Relaxed structures from a DFT study of a regular Si-Si bond near the interface of SiO2 on Si0.5Ge0.5(001) strained to Si

They can include metastable forms and reference structures, such as a clean host or a free molecule. Learned potentials proposed many of the starting structures, and made any amorphous part.

A reaction's end (FGe44H7O69Si89), relaxed in r2SCAN:
210
Lattice="10.8886 0 0 0 10.8886 0 0.5626 0.159 30.5215" pbc="T T T"
O 2.881 8.18 0.126
O 8.394 2.689 0.247
Si 4.416 4.153 0.625
Si 1.708 7.106 0.575
Si 3.954 9.34 0.617
Si 1.333 1.264 0.695
Si 9.161 9.114 0.745
Si 7.304 1.558 0.754
Si 9.457 3.808 0.839
Si 7.517 7.368 0.755
Si 2.818 5.414 1.852
Ge 5.64 8.256 1.934
Si 2.834 0.018 1.987
Ge 5.745 2.817 2.043
Si 8.327 5.52 1.996
Ge 0.163 8.251 1.96
Si 8.305 10.842 2.107
Ge 0.128 2.665 2.163
Ge 4.222 6.791 3.289
Ge 4.239 1.413 3.351
Si 1.554 4.113 3.386
Ge 9.734 6.817 3.423
Si 1.515 9.583 3.414
Ge 9.642 1.298 3.541
Si 7.038 4.185 3.466
Si 6.902 9.58 3.475
Si 2.903 8.209 4.728
Si 2.914 2.798 4.777
Si 8.348 2.797 4.844
Ge 0.197 5.429 4.845
Ge 5.577 5.469 4.814
Si 8.333 8.225 4.786
Ge 5.559 0.04 4.862
Ge 0.175 10.85 4.902
Ge 1.573 1.417 6.208
Ge 6.993 1.429 6.235
Si 4.22 4.123 6.22
Si 9.689 4.101 6.248
Ge 1.596 6.856 6.202
Ge 6.996 6.856 6.206
Si 4.183 9.542 6.207
Si 9.647 9.535 6.247
Ge 5.618 2.82 7.636
Si 8.326 5.449 7.606
Si 2.902 5.465 7.627
Ge 0.187 8.233 7.617
Ge 5.608 8.247 7.621
Si 2.868 10.893 7.609
Si 8.331 10.907 7.627
Ge 0.19 2.78 7.651
Ge 4.208 1.408 8.983
Si 1.573 4.13 9.031
Ge 9.668 6.846 8.985
Si 1.554 9.571 9.044
Si 6.993 9.586 9.026
Ge 9.668 1.394 9.058
Si 7.011 4.137 9.05
Ge 4.237 6.845 9.053
Si 2.926 2.8 10.419
Ge 11.062 5.48 10.383
Si 8.324 8.211 10.393
Ge 5.597 10.94 10.39
Si 8.336 2.804 10.462
Ge 5.636 5.46 10.473
Si 2.906 8.254 10.454
Ge 11.062 10.886 10.467
Ge 1.614 1.41 11.823
Ge 6.929 1.434 11.846
Si 9.682 4.203 11.805
Ge 1.57 6.82 11.828
Si 9.632 9.524 11.805
Si 4.27 9.616 11.826
Si 4.248 4.116 11.868
Ge 7.03 6.856 11.884
Ge 0.25 2.91 13.114
Si 8.247 10.852 13.148
Ge 11.002 8.163 13.199
Ge 5.646 8.298 13.247
Si 2.947 5.474 13.256
Si 8.364 5.466 13.311
Si 2.979 10.944 13.258
Ge 5.594 2.828 13.362
Ge 9.605 1.509 14.261
Si 1.583 9.507 14.451
Si 1.627 4.121 14.635
Ge 4.263 6.924 14.662
Si 7.022 9.563 14.725
Ge 4.24 1.415 14.836
Si 7.02 4.173 14.764
Ge 9.69 6.828 14.777
Si 10.96 10.924 15.388
H 9.834 10.05 15.82
Si 8.393 2.654 15.949
Si 2.764 8.224 16.025
Ge 11.14 5.39 16.081
Ge 5.768 5.705 16.144
Si 3.004 2.982 16.207
Si 8.327 8.214 16.199
Ge 5.672 10.87 16.2
O 0.835 0.873 16.541
Si 10.061 3.631 17.234
Si 7.398 1.105 17.436
Si 4.162 4.61 17.386
Si 1.746 6.614 17.446
Si 4.026 9.6 17.399
O 2.253 2.548 17.645
Si 0.724 1.978 17.707
F 10.96 9.726 17.738
Ge 6.97 7.08 17.818
Si 9.369 9.506 17.807
O 2.998 5.655 17.951
O 8.537 10.91 17.988
H 3.161 10.585 18.109
O 4.967 3.928 18.634
H 9.569 4.02 18.561
O 6.804 1.96 18.696
O 0.911 7.219 18.721
Si 5.367 8.483 18.923
O 11.223 1.249 19.091
O 9.422 8.618 19.189
Si 6.259 3.319 19.391
O 7.486 4.371 19.502
Si 7.995 5.899 19.726
O 9.623 6.095 19.677
Si 10.498 7.466 19.659
O 5.961 9.766 19.788
O 4.734 7.459 20.051
Si 10.906 1.141 20.66
O 5.771 2.991 20.877
O 9.307 1.039 20.982
O 11.05 7.961 21.099
O 0.679 10.639 21.204
O 0.608 2.472 21.331
O 7.668 6.31 21.273
Si 5.637 10.308 21.288
O 4.635 0.681 21.357
O 3.205 2.849 21.573
Si 4.52 7.58 21.658
Si 4.674 2.243 21.783
O 7.033 10.777 21.93
O 1.547 4.866 21.953
O 2.989 7.178 21.982
Si 10.943 9.34 21.954
O 4.905 9.098 22.089
Si 8.595 0.16 22.155
Si 1.745 3.249 22.159
O 9.371 9.631 22.241
O 5.452 6.576 22.504
Si 6.963 6.056 22.711
Si 2.294 5.995 22.841
O 6.981 4.486 23.131
O 5.201 2.465 23.302
O 0.831 9.133 23.352
O 8.759 0.952 23.548
O 3.454 5.183 23.626
O 1.532 2.774 23.685
O 7.625 6.917 23.913
O 1.333 6.63 23.967
Si 6.204 3.449 24.114
H 2.001 3.218 24.399
Si 0.647 7.996 24.487
O 9.98 7.689 24.684
Si 8.128 1.192 25.007
O 7.218 2.53 24.969
O 5.352 4.337 25.167
Si 3.937 5.103 25.154
Si 8.562 7.178 25.206
O 7.243 10.776 25.429
O 4.076 6.574 25.798
O 2.773 4.209 25.85
O 1.271 8.497 25.876
O 9.364 1.442 26.019
O 8.734 5.778 26.018
O 7.978 8.332 26.194
O 5.464 8.834 26.204
H 2.762 10.517 26.239
Si 6.917 9.537 26.428
O 0.794 2.69 26.701
Si 4.57 7.661 26.896
Si 2.125 9.388 26.923
Si 10.186 2.232 27.157
Si 2.075 3.561 27.152
O 9.381 3.6 27.51
Si 9.003 5.181 27.499
O 3.273 8.393 27.535
O 3.172 2.61 27.856
O 5.336 4.165 27.919
O 6.957 10.165 27.929
O 5.44 6.843 28.001
O 1.687 4.776 28.132
O 1.141 9.967 28.074
O 5.446 1.466 28.237
O 10.235 6.034 28.158
O 10.369 1.179 28.381
O 7.646 5.374 28.353
Si 4.627 2.829 28.521
Si 6.057 5.465 28.594
Si 6.206 0.241 28.989
Si 0.618 5.558 29.053
Si 11.051 10.767 29.082
O 9.943 9.743 29.685
O 1.423 6.765 29.769
H 7.784 7.3 29.845
O 5.127 10.236 29.807
O 7.288 0.925 29.969
O 4.479 3.129 30.109
O 10.924 4.512 30.125
H 2.452 2.317 30.203
O 5.773 5.407 30.196
O 0.969 0.346 30.4

A reaction's end (FGe44H7O69Si89), relaxed in HSE06:
210
Lattice="10.8886 0 0 0 10.8886 0 0.5626 0.159 30.5215" pbc="T T T"
O 2.872 8.146 0.15
O 8.376 2.664 0.271
Si 4.406 4.151 0.636
Si 1.7 7.073 0.597
Si 3.941 9.307 0.639
Si 1.327 1.217 0.712
Si 7.284 1.536 0.772
Si 7.515 7.34 0.777
Si 9.149 9.1 0.754
Si 9.446 3.775 0.854
Si 2.811 5.393 1.878
Si 8.316 5.486 2.013
Ge 0.144 8.221 1.97
Ge 5.63 8.218 1.95
Si 2.808 10.855 2.015
Ge 5.719 2.791 2.054
Si 8.282 10.813 2.121
Ge 0.117 2.621 2.174
Ge 4.212 6.758 3.315
Ge 4.216 1.377 3.361
Si 1.543 4.074 3.395
Ge 9.718 6.784 3.436
Si 1.494 9.537 3.442
Si 7.022 4.15 3.48
Si 6.886 9.545 3.487
Ge 9.626 1.256 3.56
Si 2.882 8.165 4.749
Si 2.892 2.758 4.79
Ge 5.559 5.426 4.837
Si 8.311 8.186 4.795
Si 8.326 2.756 4.854
Ge 0.18 5.385 4.851
Ge 0.147 10.799 4.932
Ge 5.535 10.89 4.869
Ge 1.554 1.375 6.224
Ge 6.969 1.385 6.246
Si 4.196 4.075 6.239
Ge 1.576 6.804 6.216
Ge 6.98 6.817 6.223
Si 4.16 9.503 6.218
Si 9.669 4.058 6.255
Si 9.613 9.476 6.274
Si 2.875 5.412 7.644
Si 8.307 5.399 7.614
Ge 0.154 8.16 7.637
Ge 5.581 8.207 7.631
Si 2.845 10.844 7.623
Si 8.293 10.857 7.642
Ge 0.163 2.736 7.663
Ge 5.59 2.765 7.653
Ge 4.186 1.349 9.01
Ge 9.653 6.757 9.026
Si 1.518 9.519 9.038
Si 6.954 9.542 9.05
Ge 9.638 1.342 9.062
Si 1.552 4.074 9.052
Si 6.992 4.088 9.052
Ge 4.208 6.802 9.057
Si 2.892 2.737 10.437
Ge 11.038 5.378 10.449
Si 2.857 8.204 10.445
Si 8.304 8.162 10.385
Ge 5.557 10.885 10.443
Si 8.308 2.75 10.465
Ge 5.611 5.411 10.462
Ge 11.033 10.835 10.465
Ge 1.569 1.349 11.844
Ge 1.543 6.776 11.842
Si 9.605 9.473 11.8
Si 4.17 9.566 11.848
Ge 6.917 1.4 11.87
Si 4.226 4.064 11.853
Si 9.664 4.061 11.874
Ge 7.011 6.809 11.859
Ge 11.073 2.721 13.247
Si 2.917 5.404 13.238
Ge 10.961 8.117 13.205
Ge 5.585 8.236 13.187
Si 8.231 10.794 13.15
Si 8.344 5.41 13.275
Si 2.871 10.881 13.314
Ge 5.56 2.792 13.365
Ge 9.611 1.24 14.483
Si 1.599 4.066 14.632
Ge 4.269 6.837 14.613
Si 1.468 9.441 14.551
Si 6.93 9.529 14.641
Si 7.02 4.148 14.73
Ge 9.641 6.773 14.749
Ge 4.179 1.384 14.816
Si 10.932 10.713 15.847
Si 8.376 2.652 15.936
Si 2.812 8.159 15.956
Ge 11.139 5.38 16.064
Ge 5.819 5.71 16.115
Si 8.251 8.22 16.067
Ge 5.641 10.867 16.144
Si 3.019 2.987 16.202
O 1.055 0.871 16.593
Si 10.072 3.612 17.213
Si 4.229 4.591 17.342
Si 3.993 9.607 17.325
Si 9.428 9.739 17.337
Si 7.323 1.161 17.393
Si 1.833 6.572 17.38
Si 0.792 2.012 17.706
O 2.286 2.654 17.686
Ge 6.92 7.197 17.776
O 3.069 5.626 17.892
H 3.082 10.63 17.888
O 8.423 10.929 17.886
O 5.009 3.954 18.62
H 9.627 4.017 18.557
O 6.817 2.011 18.691
O 1.095 7.178 18.697
O 9.999 8.944 18.655
Si 5.316 8.579 18.907
O 11.225 1.25 19.062
Si 6.32 3.393 19.367
O 7.534 4.476 19.41
O 9.581 6.405 19.444
Si 10.625 7.653 19.413
Si 8 6.025 19.644
O 5.915 9.871 19.742
O 4.797 7.529 20.061
F 2.822 9.691 20.231
Si 10.92 1.268 20.637
H 2.137 10.227 20.592
O 5.857 3.084 20.868
O 11.007 8.134 20.911
O 9.345 1.204 21.015
O 0.693 2.599 21.218
O 7.76 6.317 21.237
Si 5.627 10.416 21.243
O 0.694 10.762 21.217
O 4.631 0.791 21.343
O 3.275 2.99 21.528
Si 4.594 7.679 21.664
Si 4.728 2.352 21.75
O 7.032 10.942 21.826
O 1.6 4.976 21.937
Si 10.888 9.419 21.871
O 3.075 7.268 22.025
Si 8.579 0.277 22.116
Si 1.807 3.361 22.097
O 5.003 9.19 22.1
O 9.325 9.73 22.11
O 5.551 6.674 22.489
Si 7.047 6.115 22.682
Si 2.351 6.086 22.845
O 7.018 4.56 23.153
O 5.23 2.552 23.275
O 0.752 9.165 23.26
O 8.741 0.956 23.561
O 1.559 2.826 23.596
O 3.48 5.248 23.642
O 1.357 6.718 23.942
O 7.767 6.964 23.861
Si 6.227 3.514 24.111
H 1.999 3.244 24.34
Si 0.681 8.086 24.459
O 10.05 7.765 24.812
Si 8.103 1.214 25.013
O 7.223 2.567 24.956
O 5.36 4.37 25.176
Si 3.938 5.119 25.172
Si 8.606 7.225 25.218
O 7.201 10.814 25.444
O 1.412 8.685 25.746
O 2.769 4.204 25.834
O 4.059 6.572 25.845
O 9.341 1.449 26.021
O 8.746 5.825 26.033
O 7.954 8.37 26.168
O 5.444 8.835 26.224
Si 6.887 9.56 26.431
H 2.864 10.638 26.416
O 0.787 2.676 26.677
Si 4.555 7.666 26.928
Si 2.168 9.46 26.942
Si 10.178 2.235 27.149
Si 2.059 3.559 27.132
O 9.389 3.616 27.489
Si 8.997 5.194 27.502
O 3.257 8.404 27.555
O 3.153 2.623 27.856
O 5.323 4.161 27.932
O 6.92 10.175 27.935
O 5.425 6.843 28.028
O 1.091 9.946 28.05
O 1.641 4.764 28.108
O 10.214 6.032 28.199
O 5.407 1.463 28.277
O 7.629 5.366 28.338
O 10.361 1.179 28.369
Si 4.601 2.835 28.536
Si 6.046 5.459 28.604
Si 6.175 0.235 29.013
Si 0.601 5.53 29.07
Si 11.029 10.76 29.073
O 9.925 9.745 29.698
O 1.428 6.712 29.795
O 5.113 10.22 29.839
H 7.783 7.259 29.87
O 7.263 0.912 29.987
O 4.439 3.151 30.115
O 10.912 4.479 30.137
H 2.497 2.264 30.248
O 5.776 5.392 30.207
O 0.97 0.329 30.375

A reaction's end (FGe44H7O69Si89), relaxed in HSE06:
210
Lattice="10.8886 0 0 0 10.8886 0 0.5626 0.159 30.5215" pbc="T T T"
O 2.895 8.138 0.142
O 8.403 2.655 0.268
Si 4.43 4.144 0.629
Si 1.722 7.065 0.587
Si 3.965 9.299 0.628
Si 1.341 1.221 0.702
Si 9.172 9.091 0.746
Si 7.31 1.527 0.768
Si 7.537 7.333 0.769
Si 9.469 3.769 0.852
Si 2.836 5.387 1.87
Ge 5.654 8.213 1.943
Ge 5.746 2.786 2.046
Si 8.339 5.481 2.006
Ge 0.169 8.214 1.961
Si 2.831 10.854 1.994
Si 8.31 10.805 2.115
Ge 0.142 2.621 2.175
Ge 4.239 1.373 3.347
Ge 4.24 6.751 3.306
Si 1.57 4.072 3.392
Ge 9.743 6.779 3.428
Si 1.526 9.532 3.424
Si 7.05 4.143 3.472
Si 6.912 9.539 3.481
Ge 9.655 1.247 3.555
Si 2.911 8.162 4.735
Si 8.355 2.75 4.846
Si 2.921 2.754 4.783
Ge 0.205 5.383 4.846
Ge 5.59 5.42 4.828
Si 8.339 8.182 4.789
Ge 0.188 10.79 4.918
Ge 5.558 10.888 4.858
Ge 1.585 1.369 6.216
Ge 6.993 1.381 6.234
Si 4.227 4.072 6.23
Si 9.695 4.053 6.248
Ge 1.603 6.806 6.203
Ge 7.01 6.809 6.216
Si 4.187 9.498 6.207
Si 9.655 9.47 6.26
Ge 5.62 2.764 7.647
Si 2.905 5.418 7.626
Si 8.334 5.39 7.612
Ge 0.181 8.148 7.636
Ge 5.612 8.204 7.617
Si 2.874 10.837 7.617
Si 8.341 10.86 7.614
Ge 0.195 2.731 7.652
Ge 4.222 1.339 9.001
Si 1.586 4.076 9.028
Ge 9.69 6.733 9.03
Ge 4.235 6.805 9.046
Si 1.539 9.518 9.032
Si 7.025 9.525 9.008
Ge 9.657 1.353 9.054
Si 7.014 4.088 9.056
Si 2.923 2.746 10.411
Si 8.335 8.137 10.38
Si 2.887 8.207 10.436
Ge 11.037 10.829 10.449
Ge 5.66 10.887 10.383
Si 8.343 2.767 10.476
Ge 11.073 5.347 10.457
Ge 5.628 5.414 10.462
Ge 1.566 1.376 11.791
Ge 1.572 6.764 11.831
Si 9.617 9.46 11.796
Si 4.286 9.568 11.76
Ge 6.962 1.401 11.87
Si 4.247 4.059 11.85
Si 9.691 4.061 11.921
Ge 7.042 6.789 11.87
Si 3.022 0.076 13.125
Si 2.927 5.384 13.242
Ge 10.997 8.12 13.19
Ge 5.609 8.22 13.185
Si 8.236 10.767 13.162
Ge 11.072 2.668 13.291
Si 8.376 5.429 13.334
Ge 5.613 2.809 13.357
Si 1.725 9.459 14.27
Ge 9.632 1.129 14.555
Si 1.563 4.087 14.646
Ge 4.321 6.787 14.606
Si 6.883 9.557 14.667
Ge 4.15 1.457 14.766
Si 7.082 4.089 14.786
Ge 9.632 6.865 14.804
Si 0.364 10.632 15.635
Si 2.817 8.136 15.85
Si 8.37 2.51 16.036
Ge 11.058 5.361 16.083
Ge 5.85 5.672 16.147
Si 8.243 8.358 16.143
Ge 5.493 10.882 16.112
Si 3.011 3.048 16.21
O 1.137 0.77 16.606
F 11.024 9.274 16.551
Si 10.079 3.526 17.248
H 9.927 0.129 17.34
Si 1.719 6.657 17.313
Si 3.92 9.54 17.316
Si 4.157 4.7 17.389
Si 7.062 1.148 17.473
Si 0.832 1.929 17.707
O 2.303 2.621 17.673
Si 9.078 9.873 17.711
Ge 6.925 7.199 17.787
O 2.976 5.748 17.855
H 2.979 10.463 18
O 7.828 10.802 18.233
O 6.498 2.15 18.613
H 9.657 3.912 18.61
O 0.964 7.365 18.577
O 4.858 4.188 18.766
Si 5.259 8.526 18.897
O 9.702 8.985 18.935
O 0.431 1.217 19.096
Si 6.169 3.508 19.408
O 7.466 4.494 19.424
O 9.586 6.375 19.479
Si 10.547 7.694 19.467
Si 7.994 6.028 19.663
O 5.75 9.848 19.74
O 4.715 7.494 20.057
Si 10.954 1.202 20.662
O 5.779 3.124 20.909
O 11.07 8.104 20.943
O 9.353 1.1 20.961
O 0.631 2.571 21.269
O 7.752 6.326 21.253
Si 5.604 10.37 21.26
O 0.733 10.741 21.273
O 4.657 0.773 21.394
O 3.222 2.916 21.601
Si 4.554 7.633 21.667
Si 4.697 2.333 21.803
O 7.063 10.788 21.784
Si 10.967 9.401 21.907
O 1.577 4.933 21.962
O 3.035 7.227 22.031
Si 8.602 0.196 22.093
Si 1.752 3.316 22.146
O 4.923 9.155 22.098
O 9.393 9.679 22.184
O 5.53 6.642 22.477
Si 7.032 6.101 22.691
Si 2.333 6.038 22.866
O 7.021 4.543 23.149
O 5.231 2.533 23.316
O 0.833 9.119 23.296
O 8.698 0.959 23.506
O 3.489 5.218 23.643
O 1.492 2.82 23.655
O 7.718 6.955 23.883
O 1.359 6.657 23.987
Si 6.241 3.504 24.126
H 1.969 3.228 24.382
Si 0.687 8.036 24.48
O 10.035 7.737 24.757
Si 8.121 1.204 24.984
O 7.243 2.562 24.968
O 5.384 4.376 25.185
Si 3.954 5.11 25.173
Si 8.603 7.21 25.212
O 7.23 10.802 25.435
O 2.795 4.193 25.846
O 4.072 6.571 25.833
O 1.366 8.597 25.813
O 9.382 1.439 25.968
O 8.757 5.811 26.026
O 7.983 8.361 26.176
O 5.472 8.827 26.215
H 2.838 10.585 26.342
Si 6.915 9.553 26.425
O 0.813 2.663 26.68
Si 4.58 7.659 26.917
Si 2.17 9.425 26.94
Si 10.196 2.216 27.119
Si 2.084 3.543 27.139
O 9.401 3.594 27.465
Si 9.015 5.173 27.489
O 3.289 8.4 27.553
O 3.177 2.603 27.86
O 5.343 4.149 27.93
O 6.949 10.169 27.928
O 5.452 6.829 28.012
O 1.671 4.747 28.117
O 1.135 9.948 28.07
O 10.236 6.007 28.184
O 10.361 1.153 28.338
O 5.435 1.453 28.274
O 7.652 5.346 28.335
Si 4.625 2.822 28.535
Si 6.068 5.447 28.595
Si 6.204 0.225 29.007
Si 0.623 5.518 29.064
Si 11.043 10.756 29.066
O 9.946 9.732 29.69
O 1.445 6.707 29.787
O 5.142 10.207 29.829
H 7.807 7.249 29.863
O 7.29 0.9 29.985
O 4.466 3.138 30.115
O 10.934 4.473 30.137
H 2.511 2.266 30.236
O 5.795 5.386 30.198
O 0.957 0.352 30.376
